Relaxed crystal structures

GaSeCl (Pnnm), relaxed in r2SCAN+D4:
{"group": "Pnnm", "cell": {"a": 5.577, "b": 14.41, "c": 3.783}, "sites": [["Ga", "4g", 0.0261, 0.1885, 0], ["Se", "4g", 0.2557, 0.332, 0], ["Cl", "4g", 0.2667, 0.0716, 0]]}

SiAsCl (Pnnm), relaxed in r2SCAN+D4:
{"group": "Pnnm", "cell": {"a": 5.464, "b": 14.55, "c": 3.679}, "sites": [["Si", "4g", 0.0537, 0.1939, 0], ["As", "4g", 0.2882, 0.3308, 0], ["Cl", "4g", 0.2678, 0.0765, 0]]}

SiAsCl (Pnnm), relaxed in r2SCAN+rVV10:
{"group": "Pnnm", "cell": {"a": 5.459, "b": 14.406, "c": 3.677}, "sites": [["Si", "4g", 0.0504, 0.1936, 0], ["As", "4g", 0.2846, 0.3322, 0], ["Cl", "4g", 0.267, 0.0755, 0]]}
